Relaxed structures: P63/m Nb3Te4(10-10) on Fm-3m TaN(100)

3 cells of Nb3Te4(10-10) on 12 of TaN(100), with [1-21-3] along [01-5]; the film is strained by +3.3% and −4.9% in the plane and +0.7% along its normal. The learned potential PET-MAD placed the film on the substrate, for up to three pairs of terminations. DFT then relaxed up to 6 Å on each side of the interface, with the rest of the substrate held and the rest of the film rigid, and the same atoms of each slab alone.

The interface (72 N, 36 Nb, 72 Ta and 48 Te atoms), relaxed in r2SCAN+rVV10:
228
Lattice="6.2063 9.3095 0 -6.2063 9.3095 0 0 0 44.8" pbc="T T F"
N -0.277 3.003 7.098
N -3.381 6.106 7.098
N -0.277 6.106 7.098
N 2.826 6.106 7.098
N -3.381 9.209 7.098
N -0.277 9.209 7.098
N 2.826 9.209 7.098
N 5.929 9.209 7.098
N -3.381 12.312 7.098
N -0.277 12.312 7.098
N 2.826 12.312 7.098
N -0.277 15.415 7.098
Ta -1.831 4.551 7.459
Ta 1.272 4.551 7.459
Ta -4.934 7.654 7.459
Ta -1.831 7.654 7.459
Ta 1.272 7.654 7.459
Ta 4.376 7.654 7.459
Ta -4.934 10.757 7.459
Ta -1.831 10.757 7.459
Ta 1.272 10.757 7.459
Ta 4.376 10.757 7.459
Ta -1.831 13.86 7.459
Ta 1.272 13.86 7.459
Ta -0.238 3.025 9.384
Ta -3.341 6.128 9.384
Ta -0.238 6.128 9.384
Ta 2.865 6.128 9.384
Ta -3.341 9.231 9.384
Ta -0.238 9.231 9.384
Ta 2.865 9.231 9.384
Ta 5.969 9.231 9.384
Ta -3.341 12.334 9.384
Ta -0.238 12.334 9.384
Ta 2.865 12.334 9.384
Ta -0.238 15.437 9.384
N -1.789 4.579 9.635
N 1.314 4.58 9.635
N -4.892 7.683 9.635
N -1.789 7.683 9.635
N 1.314 7.683 9.635
N 4.418 7.683 9.635
N -4.892 10.786 9.635
N -1.789 10.786 9.635
N 1.314 10.786 9.635
N 4.418 10.786 9.635
N -1.789 13.889 9.635
N 1.314 13.889 9.635
N -0.301 3.011 11.639
N -3.404 6.114 11.639
N -0.301 6.114 11.639
N 2.802 6.114 11.639
N -3.404 9.217 11.639
N -0.301 9.217 11.639
N 2.802 9.217 11.639
N 5.905 9.217 11.639
N -3.404 12.32 11.639
N -0.301 12.32 11.639
N 2.802 12.32 11.639
N -0.301 15.423 11.639
Ta -1.844 4.565 11.85
Ta 1.259 4.565 11.85
Ta -4.947 7.668 11.85
Ta -1.844 7.668 11.85
Ta 1.259 7.668 11.85
Ta 4.362 7.668 11.85
Ta -4.947 10.771 11.85
Ta -1.844 10.771 11.85
Ta 1.259 10.771 11.85
Ta 4.362 10.771 11.85
Ta -1.844 13.874 11.85
Ta 1.259 13.874 11.85
Ta -0.048 0.176 13.83
Ta -0.036 3.321 13.808
Ta -3.13 6.393 13.796
Ta -0.014 6.367 13.816
Ta 3.086 6.375 13.819
Ta -3.116 9.489 13.827
Ta -0.045 9.489 13.817
Ta 3.065 9.494 13.815
Ta -3.12 12.583 13.82
Ta -0.024 12.592 13.821
Ta 3.032 12.609 13.827
Ta -0.059 15.695 13.831
N -1.604 4.829 14.129
N -4.686 7.924 14.079
N -1.578 7.915 14.118
N 1.514 7.922 14.116
N -4.701 11.045 14.06
N 4.601 11.064 14.062
N 1.53 4.823 14.157
N 4.603 7.928 14.156
N -1.576 11.038 14.17
N 1.497 11.03 14.16
N -1.596 14.12 14.177
N 1.501 14.142 14.152
N -3.144 6.291 16.02
N 6.181 9.293 16.036
N -0.1 3.314 16.116
N 3.012 6.37 16.141
N -0.155 9.368 16.134
N -3.242 9.506 16.103
N 3.099 9.508 16.086
N -0.115 15.61 16.105
N -0.099 6.367 16.191
Ta 4.713 10.927 16.237
Ta -4.912 10.983 16.219
N -3.24 12.5 16.157
N 2.987 12.491 16.175
N -0.006 12.587 16.22
Ta -4.692 7.778 16.28
Ta -1.746 7.863 16.318
Ta 1.506 7.966 16.307
Ta 1.427 10.884 16.349
Ta -1.696 4.758 16.353
Ta 1.489 4.796 16.371
Ta 4.549 7.911 16.358
Ta -1.599 11.009 16.355
Ta -1.653 14.069 16.403
Ta 1.507 14.182 16.375
Ta -3.117 9.45 18.24
Ta -0.086 0.192 18.316
Ta -0.134 3.407 18.329
Ta 0.004 6.297 18.294
Ta -3.211 6.441 18.342
Ta 2.861 9.333 18.297
Ta -0.186 9.506 18.32
N 4.59 11.035 18.338
N -4.712 11.06 18.309
Ta -3.085 12.585 18.302
Ta -0.1 15.878 18.307
Ta 3.088 6.173 18.352
Ta -0.165 12.365 18.414
Ta 3.271 12.661 18.404
N 1.415 7.847 18.539
N -4.705 8.032 18.484
N 1.574 11.048 18.549
N 1.383 14.13 18.497
N -1.618 5.008 18.588
N -1.562 7.898 18.574
N 4.477 7.938 18.617
N 1.555 4.738 18.707
N -1.456 14.072 18.725
N -1.735 10.966 18.759
Nb 0.37 14.216 20.548
Nb 2.103 11.091 20.65
Nb 4.323 8.143 20.684
Te -1.733 3.28 21.115
Te -3.572 6.499 21.196
Te -5.823 9.664 21.169
Te -2.111 14.911 21.842
Te 1.956 8.678 22.039
Te -0.165 11.843 21.992
Nb 0.189 16.438 22.389
Nb 2.183 13.374 22.535
Nb 4.216 10.28 22.572
Te 0.009 2.451 24.174
Te -2.038 5.539 24.181
Te -4.117 8.65 24.171
Te 4.775 8.268 24.603
Te 0.603 14.54 24.624
Te 1.439 5.954 24.676
Te -0.627 9.071 24.686
Te 2.653 11.426 24.666
Te -2.717 12.16 24.679
Nb 2.04 8.632 25.179
Nb -0.06 11.76 25.206
Nb -2.118 14.821 25.207
Nb -0.548 4.319 26.157
Nb -2.617 7.422 26.157
Nb -4.686 10.525 26.157
Nb 4.855 10.724 26.361
Nb 2.786 13.828 26.361
Nb 0.717 16.931 26.361
Nb 2.266 6.432 27.306
Nb 0.198 9.536 27.306
Nb -1.871 12.639 27.306
Te 2.866 9.132 27.801
Te 0.797 12.236 27.801
Te -1.272 15.339 27.801
Te 1.607 3.625 27.864
Te -0.462 6.728 27.864
Te -2.531 9.831 27.864
Te -1.917 3.313 28.367
Te -3.985 6.416 28.367
Te -6.054 9.519 28.367
Nb 0.076 4.805 30.017
Nb -1.993 7.908 30.017
Nb -4.062 11.011 30.017
Te 2.321 6.392 30.361
Te 0.252 9.495 30.361
Te -1.817 12.598 30.361
Te -0.079 2.442 31.529
Te -2.147 5.545 31.529
Te -4.216 8.649 31.529
Nb 2.166 4.032 31.876
Nb 0.097 7.135 31.876
Nb -1.971 10.238 31.876
Te 1.999 8.619 33.644
Te -0.07 11.722 33.644
Te -2.139 14.825 33.644
Te 5.464 8.972 33.889
Te 3.395 12.076 33.889
Te 1.326 15.179 33.889
Te 0.561 5.161 34.013
Te -1.508 8.264 34.013
Te -3.577 11.367 34.013
Nb -0.111 2.364 34.497
Nb -2.179 5.467 34.497
Nb -4.248 8.57 34.497
Nb 3.543 7.428 35.627
Nb 1.474 10.531 35.627
Nb -0.594 13.634 35.627
Nb 2.655 4.389 35.757
Nb 0.587 7.492 35.757
Nb -1.482 10.595 35.757
Nb 0.018 0.101 36.453
Nb -2.051 3.205 36.453
Nb -4.12 6.308 36.453
Te 0.574 2.749 37.213
Te -1.495 5.852 37.213
Te -3.564 8.956 37.213
Te 3.623 9.826 37.423
Te 1.554 12.93 37.423
Te -0.515 16.033 37.423
Te 2.135 6.294 37.712
Te 0.066 9.397 37.712
Te -2.003 12.5 37.712

The slab of Fm-3m TaN(100) alone (72 N and 72 Ta atoms), relaxed in r2SCAN+rVV10:
144
Lattice="6.2063 9.3095 0 -6.2063 9.3095 0 0 0 25.6" pbc="T T F"
N -0.277 3.003 7.033
N -3.381 6.106 7.033
N -0.277 6.106 7.033
N 2.826 6.106 7.033
N -3.381 9.209 7.033
N -0.277 9.209 7.033
N 2.826 9.209 7.033
N 5.929 9.209 7.033
N -3.381 12.312 7.033
N -0.277 12.312 7.033
N 2.826 12.312 7.033
N -0.277 15.415 7.033
Ta -1.831 4.551 7.394
Ta 1.272 4.551 7.394
Ta -4.934 7.654 7.394
Ta -1.831 7.654 7.394
Ta 1.272 7.654 7.394
Ta 4.376 7.654 7.394
Ta -4.934 10.757 7.394
Ta -1.831 10.757 7.394
Ta 1.272 10.757 7.394
Ta 4.376 10.757 7.394
Ta -1.831 13.86 7.394
Ta 1.272 13.86 7.394
Ta -0.238 3.025 9.319
Ta -3.341 6.128 9.319
Ta -0.238 6.128 9.319
Ta 2.865 6.128 9.319
Ta -3.341 9.231 9.319
Ta -0.238 9.231 9.319
Ta 2.865 9.231 9.319
Ta 5.969 9.231 9.319
Ta -3.341 12.334 9.319
Ta -0.238 12.334 9.319
Ta 2.865 12.334 9.319
Ta -0.238 15.437 9.319
N -1.789 4.579 9.57
N 1.314 4.58 9.57
N -4.892 7.683 9.57
N -1.789 7.683 9.57
N 1.314 7.683 9.57
N 4.418 7.683 9.57
N -4.892 10.786 9.57
N -1.789 10.786 9.57
N 1.314 10.786 9.57
N 4.418 10.786 9.57
N -1.789 13.889 9.57
N 1.314 13.889 9.57
N -0.301 3.011 11.574
N -3.404 6.114 11.574
N -0.301 6.114 11.574
N 2.802 6.114 11.574
N -3.404 9.217 11.574
N -0.301 9.217 11.574
N 2.802 9.217 11.574
N 5.905 9.217 11.574
N -3.404 12.32 11.574
N -0.301 12.32 11.574
N 2.802 12.32 11.574
N -0.301 15.423 11.574
Ta -1.844 4.565 11.785
Ta 1.259 4.565 11.785
Ta -4.947 7.668 11.785
Ta -1.844 7.668 11.785
Ta 1.259 7.668 11.785
Ta 4.362 7.668 11.785
Ta -4.947 10.771 11.785
Ta -1.844 10.771 11.785
Ta 1.259 10.771 11.785
Ta 4.362 10.771 11.785
Ta -1.844 13.874 11.785
Ta 1.259 13.874 11.785
Ta 0.04 0.089 13.747
Ta 0.041 3.184 13.745
Ta -3.062 6.291 13.745
Ta 0.045 6.286 13.745
Ta 3.144 6.291 13.746
Ta -3.06 9.391 13.745
Ta 0.039 9.398 13.747
Ta 3.147 9.391 13.745
Ta -3.062 12.496 13.747
Ta 0.041 12.493 13.745
Ta 3.144 12.495 13.747
Ta 0.045 15.596 13.745
N -1.523 4.73 14.071
N 1.578 4.731 14.071
N -4.627 7.837 14.069
N -1.524 7.834 14.067
N 1.579 7.837 14.069
N 4.683 7.834 14.067
N -4.627 10.936 14.076
N -1.526 10.94 14.077
N 1.579 10.936 14.076
N 4.68 10.94 14.077
N -1.523 14.039 14.071
N 1.578 14.04 14.071
N -0.056 3.129 16.029
N -3.161 6.223 16.023
N -0.06 6.25 16.025
N 3.045 6.223 16.024
N -3.158 9.344 16.026
N -0.057 9.331 16.04
N 3.049 9.344 16.026
N 6.15 9.332 16.04
N -0.055 12.438 16.029
N -3.162 12.452 16.045
N 3.044 12.451 16.045
N -0.06 15.559 16.025
Ta -1.591 4.692 16.262
Ta 1.488 4.694 16.26
Ta -4.692 7.789 16.259
Ta -1.612 7.79 16.256
Ta 1.514 7.79 16.259
Ta 4.595 7.79 16.256
Ta -4.7 10.894 16.265
Ta -1.598 10.895 16.267
Ta 1.506 10.894 16.265
Ta 4.609 10.895 16.267
Ta -1.591 14.001 16.262
Ta 1.489 14.003 16.26
Ta 0.098 3.212 18.191
Ta -3.004 6.325 18.182
Ta 0.108 6.307 18.184
Ta 3.203 6.325 18.182
Ta -6.103 9.438 18.193
Ta -3.009 9.43 18.189
Ta 0.104 9.437 18.193
Ta 3.198 9.429 18.189
Ta -2.987 12.514 18.196
Ta 0.098 12.522 18.191
Ta 3.219 12.514 18.196
Ta 0.108 15.617 18.184
N -1.461 4.761 18.596
N 1.649 4.751 18.583
N -4.569 7.859 18.591
N -1.458 7.861 18.57
N 1.638 7.859 18.591
N 4.749 7.861 18.571
N -4.561 10.972 18.604
N -1.458 10.96 18.61
N 1.645 10.972 18.603
N 4.748 10.96 18.61
N -1.461 14.07 18.596
N 1.649 14.061 18.582

The strained slab of P63/m Nb3Te4(10-10) alone (36 Nb and 48 Te atoms), relaxed in r2SCAN+rVV10:
84
Lattice="6.2063 9.3095 0 -6.2063 9.3095 0 0 0 30.24" pbc="T T F"
Nb 3.981 7.742 6.644
Nb 1.913 10.845 6.642
Nb -0.156 13.95 6.642
Te 6.172 9.277 6.679
Te 4.104 12.381 6.675
Te 2.036 15.484 6.674
Te 1.65 8.409 7.945
Te -0.417 11.514 7.945
Te -2.488 14.616 7.946
Nb 3.953 10.03 8.267
Nb 1.886 13.134 8.267
Nb -0.182 16.232 8.267
Te -0.315 2.192 10.004
Te -2.383 5.295 10.004
Te -4.452 8.398 10.004
Te 1.102 5.686 10.544
Te 4.432 8.058 10.488
Te -0.967 8.789 10.544
Te 2.363 11.161 10.488
Te -3.036 11.892 10.544
Te 0.294 14.264 10.489
Nb 1.694 8.363 11.047
Nb -0.375 11.466 11.047
Nb -2.443 14.569 11.047
Nb -0.879 4.06 12.004
Nb -2.948 7.163 12.004
Nb -5.016 10.267 12.004
Nb 4.524 10.466 12.208
Nb 2.456 13.569 12.208
Nb 0.387 16.673 12.208
Nb 1.936 6.174 13.154
Nb -0.133 9.277 13.154
Nb -2.202 12.38 13.154
Te 2.535 8.874 13.649
Te 0.467 11.977 13.649
Te -1.602 15.08 13.649
Te 1.276 3.367 13.712
Te -0.793 6.47 13.712
Te -2.861 9.573 13.712
Te 6.028 9.261 14.215
Te 3.959 12.364 14.215
Te 1.89 15.467 14.215
Nb -0.255 4.547 15.864
Nb -2.324 7.65 15.864
Nb -4.393 10.753 15.864
Te 1.99 6.134 16.209
Te -0.079 9.237 16.209
Te -2.147 12.34 16.209
Te -0.409 2.184 17.376
Te -2.478 5.287 17.376
Te -4.547 8.39 17.376
Nb 1.835 3.774 17.723
Nb -0.233 6.877 17.723
Nb -2.302 9.98 17.723
Te 1.668 8.361 19.491
Te -0.4 11.464 19.491
Te -2.469 14.567 19.491
Te 5.133 8.714 19.737
Te 3.064 11.817 19.737
Te 0.995 14.921 19.737
Te 0.23 4.902 19.861
Te -1.839 8.005 19.861
Te -3.908 11.109 19.861
Nb -0.441 2.106 20.345
Nb -2.51 5.209 20.345
Nb -4.579 8.312 20.345
Nb 3.212 7.17 21.474
Nb 1.144 10.273 21.474
Nb -0.925 13.376 21.474
Nb 2.325 4.131 21.605
Nb 0.256 7.234 21.605
Nb -1.813 10.337 21.605
Nb 5.893 9.153 22.3
Nb 3.824 12.256 22.3
Nb 1.756 15.359 22.3
Te 0.243 2.491 23.06
Te -1.825 5.594 23.06
Te -3.894 8.697 23.06
Te 3.292 9.568 23.271
Te 1.223 12.671 23.271
Te -0.846 15.774 23.271
Te 1.804 6.036 23.559
Te -0.265 9.139 23.559
Te -2.334 12.242 23.559

The interface (72 N, 36 Nb, 72 Ta and 48 Te atoms), relaxed in r2SCAN+rVV10:
228
Lattice="6.2063 9.3095 0 -6.2063 9.3095 0 0 0 44.8" pbc="T T F"
N -0.277 3.003 7
N -3.381 6.106 7
N -0.277 6.106 7
N 2.826 6.106 7
N -3.381 9.209 7
N -0.277 9.209 7
N 2.826 9.209 7
N 5.929 9.209 7
N -3.381 12.312 7
N -0.277 12.312 7
N 2.826 12.312 7
N -0.277 15.415 7
Ta -1.831 4.551 7.361
Ta 1.272 4.551 7.361
Ta -4.934 7.654 7.361
Ta -1.831 7.654 7.361
Ta 1.272 7.654 7.361
Ta 4.376 7.654 7.361
Ta -4.934 10.757 7.361
Ta -1.831 10.757 7.361
Ta 1.272 10.757 7.361
Ta 4.376 10.757 7.361
Ta -1.831 13.86 7.361
Ta 1.272 13.86 7.361
Ta -0.238 3.025 9.286
Ta -3.341 6.128 9.286
Ta -0.238 6.128 9.286
Ta 2.865 6.128 9.286
Ta -3.341 9.231 9.286
Ta -0.238 9.231 9.286
Ta 2.865 9.231 9.286
Ta 5.969 9.231 9.286
Ta -3.341 12.334 9.286
Ta -0.238 12.334 9.286
Ta 2.865 12.334 9.286
Ta -0.238 15.437 9.286
N -1.789 4.579 9.537
N 1.314 4.58 9.537
N -4.892 7.683 9.537
N -1.789 7.683 9.537
N 1.314 7.683 9.537
N 4.418 7.683 9.537
N -4.892 10.786 9.537
N -1.789 10.786 9.537
N 1.314 10.786 9.537
N 4.418 10.786 9.537
N -1.789 13.889 9.537
N 1.314 13.889 9.537
N -0.301 3.011 11.541
N -3.404 6.114 11.541
N -0.301 6.114 11.541
N 2.802 6.114 11.541
N -3.404 9.217 11.541
N -0.301 9.217 11.541
N 2.802 9.217 11.541
N 5.905 9.217 11.541
N -3.404 12.32 11.541
N -0.301 12.32 11.541
N 2.802 12.32 11.541
N -0.301 15.423 11.541
Ta -1.844 4.565 11.752
Ta 1.259 4.565 11.752
Ta -4.947 7.668 11.752
Ta -1.844 7.668 11.752
Ta 1.259 7.668 11.752
Ta 4.362 7.668 11.752
Ta -4.947 10.771 11.752
Ta -1.844 10.771 11.752
Ta 1.259 10.771 11.752
Ta 4.362 10.771 11.752
Ta -1.844 13.874 11.752
Ta 1.259 13.874 11.752
Ta -0.054 0.181 13.736
Ta -0.042 3.299 13.729
Ta -3.181 6.393 13.741
Ta -0.034 6.395 13.729
Ta 3.064 6.366 13.746
Ta -3.131 9.513 13.714
Ta -0.059 9.521 13.74
Ta 3.034 9.54 13.726
Ta -3.158 12.608 13.741
Ta -0.059 12.601 13.693
Ta 3.054 12.594 13.744
Ta -0.043 15.695 13.748
N -1.598 4.833 14.003
N 1.5 4.836 14.034
N -1.598 7.938 13.985
N 4.589 7.941 13.983
N -4.706 7.956 13.988
N 1.5 7.953 13.984
N -4.705 11.044 14.019
N 4.61 11.047 14.032
N -1.613 11.05 14.035
N 1.494 11.051 14.045
N -1.598 14.142 14.034
N 1.495 14.129 14.031
N -0.109 12.524 15.748
N -0.112 3.229 16.034
N 3.078 6.183 16.044
N -3.34 6.264 15.963
N -0.096 6.445 15.992
N 6.13 9.328 16
N -3.079 9.492 15.962
N -0.055 9.406 16.092
N 2.956 9.571 16.051
N -3.248 12.541 16.083
N 3.052 12.575 16.081
N -0.12 15.709 16.074
Ta -1.712 4.899 16.213
Ta -1.744 7.825 16.194
Ta -4.637 7.919 16.22
Ta 1.619 7.86 16.183
Ta 4.43 7.893 16.172
Ta -4.738 10.87 16.238
Ta 1.355 4.812 16.253
Ta 4.634 10.929 16.266
Ta -1.58 11.052 16.293
Ta 1.379 11.111 16.312
Ta -1.555 13.986 16.305
Ta 1.313 14.006 16.31
Ta -2.941 6.349 18.226
Ta 0.081 6.319 18.182
Ta 2.94 6.446 18.232
Ta -3.386 9.505 18.234
Ta -0.007 3.329 18.269
N 4.596 7.816 18.325
N -4.775 7.873 18.334
N -1.556 7.996 18.304
N 1.417 8.033 18.343
Ta 3.078 9.463 18.268
Ta 5.889 9.504 18.252
Ta -0.164 9.634 18.278
Ta 2.916 12.457 18.345
Ta -2.971 12.662 18.299
Ta 0.068 15.519 18.31
N -1.564 4.746 18.374
N -4.77 11.094 18.39
N 1.609 4.763 18.468
N 4.536 11.139 18.454
N 1.64 14.115 18.503
N -1.588 14.24 18.524
N 1.469 10.939 18.573
N -1.716 11.017 18.555
Ta -0.056 12.569 18.587
Te -2.159 6.423 21
Te -3.986 9.533 21.041
Te 0.047 3.32 21.081
Te 4.837 9.152 21.161
Te 0.551 15.311 21.241
Te 1.525 6.822 21.295
Te -0.437 9.886 21.336
Te 2.718 12.192 21.277
Te -2.612 13.013 21.328
Nb 0.035 12.581 21.961
Nb 4.14 6.382 22.051
Nb 2.195 9.422 22.061
Nb -0.583 5.232 22.916
Nb -4.613 11.376 22.941
Nb -2.545 8.274 22.972
Nb -1.354 2.132 23.066
Nb -3.501 5.293 23.081
Nb -5.455 8.365 23.056
Nb 2.325 7.227 24.041
Nb 0.279 10.29 24.058
Nb -1.86 13.464 24.05
Te 1.61 4.449 24.593
Te -0.407 7.529 24.621
Te 2.94 9.898 24.65
Te -2.457 10.665 24.608
Te 0.81 12.993 24.569
Te -1.212 16.126 24.616
Te 0.188 0.95 25.046
Te -1.924 4.067 25.034
Te -3.976 7.17 25.075
Nb 0.037 5.567 26.741
Nb -2.031 8.67 26.741
Nb -4.1 11.773 26.741
Te 2.283 7.154 27.085
Te 0.214 10.257 27.085
Te -1.855 13.36 27.085
Te -0.117 3.204 28.253
Te -2.186 6.307 28.253
Te -4.254 9.41 28.253
Nb 2.128 4.794 28.6
Nb 0.059 7.897 28.6
Nb -2.01 11 28.6
Te 4.118 6.283 30.249
Te 2.049 9.387 30.249
Te -0.02 12.49 30.249
Te 0.592 5.97 30.749
Te -1.477 9.073 30.749
Te -3.546 12.177 30.749
Te 5.544 9.769 30.811
Te 3.475 12.872 30.811
Te 1.407 15.975 30.811
Nb -0.063 3.154 31.311
Nb -2.132 6.257 31.311
Nb -4.201 9.36 31.311
Nb 3.551 8.184 32.255
Nb 1.482 11.287 32.255
Nb -0.586 14.39 32.255
Nb 2.748 5.28 32.459
Nb 0.679 8.383 32.459
Nb -1.389 11.486 32.459
Nb 0.173 0.961 33.409
Nb -1.896 4.064 33.409
Nb -3.965 7.167 33.409
Te 0.774 3.643 33.914
Te -1.295 6.746 33.914
Te -3.364 9.849 33.914
Te 3.642 10.584 33.964
Te 1.574 13.687 33.964
Te -0.495 16.79 33.964
Te 2.181 7.148 34.458
Te 0.112 10.251 34.458
Te -1.957 13.354 34.458
Nb 4.18 8.658 36.142
Nb 2.111 11.761 36.142
Nb 0.042 14.864 36.142
Te 0.296 0.973 36.527
Te -1.773 4.076 36.527
Te -3.842 7.179 36.527
Te 3.988 6.277 37.727
Te 1.919 9.381 37.727
Te -0.15 12.484 37.727
Nb 4.11 10.911 37.775
Nb 2.041 14.014 37.775
Nb -0.027 17.117 37.775

The strained slab of P63/m Nb3Te4(10-10) alone (36 Nb and 48 Te atoms), relaxed in r2SCAN+rVV10:
84
Lattice="6.2063 9.3095 0 -6.2063 9.3095 0 0 0 30.24" pbc="T T F"
Te -0.133 3.064 6.655
Te -2.202 6.168 6.655
Te -4.271 9.271 6.653
Te 4.613 8.86 7.006
Te 2.544 11.963 7.007
Te 0.476 15.067 7.007
Te 1.44 6.613 7.198
Te -0.628 9.717 7.198
Te -2.697 12.82 7.199
Nb 4.071 6.162 7.918
Nb 2.001 9.265 7.918
Nb -0.067 12.369 7.918
Nb -0.642 4.987 8.623
Nb -2.711 8.092 8.622
Nb -4.779 11.192 8.623
Nb 4.681 11.251 8.774
Nb 2.613 14.355 8.774
Nb 0.541 17.464 8.775
Nb 2.157 7.026 9.902
Nb 0.089 10.129 9.901
Nb -1.98 13.234 9.902
Te 1.472 4.22 10.364
Te -0.597 7.324 10.364
Te -2.665 10.427 10.364
Te 2.774 9.708 10.499
Te 0.705 12.812 10.499
Te -1.364 15.916 10.499
Te 0.035 0.762 10.757
Te -2.033 3.864 10.755
Te -4.103 6.968 10.754
Nb -0.157 5.329 12.525
Nb -2.226 8.432 12.525
Nb -4.295 11.536 12.525
Te 2.088 6.916 12.869
Te 0.019 10.019 12.869
Te -2.049 13.123 12.869
Te -0.311 2.966 14.037
Te -2.38 6.07 14.037
Te -4.449 9.173 14.037
Nb 1.933 4.556 14.384
Nb -0.135 7.659 14.384
Nb -2.204 10.763 14.384
Te 3.923 6.046 16.033
Te 1.855 9.149 16.033
Te -0.214 12.252 16.033
Te 0.397 5.733 16.534
Te -1.671 8.836 16.534
Te -3.74 11.939 16.534
Te 5.35 9.531 16.595
Te 3.281 12.634 16.595
Te 1.212 15.737 16.595
Nb -0.258 2.916 17.095
Nb -2.326 6.019 17.095
Nb -4.395 9.122 17.095
Nb 3.357 7.946 18.039
Nb 1.288 11.049 18.039
Nb -0.781 14.152 18.039
Nb 2.553 5.042 18.243
Nb 0.485 8.146 18.243
Nb -1.584 11.249 18.243
Nb -0.022 0.723 19.193
Nb -2.091 3.826 19.193
Nb -4.16 6.929 19.193
Te 0.58 3.405 19.698
Te -1.489 6.508 19.698
Te -3.558 9.612 19.698
Te 3.448 10.346 19.748
Te 1.379 13.45 19.748
Te -0.69 16.553 19.748
Te 1.986 6.91 20.242
Te -0.083 10.013 20.242
Te -2.151 13.116 20.242
Nb 3.985 8.42 21.926
Nb 1.916 11.524 21.926
Nb -0.152 14.627 21.926
Te 0.101 0.736 22.311
Te -1.967 3.839 22.311
Te -4.036 6.942 22.311
Te 3.793 6.04 23.511
Te 1.725 9.143 23.511
Te -0.344 12.246 23.511
Nb 3.916 10.673 23.559
Nb 1.847 13.777 23.559
Nb -0.222 16.88 23.559
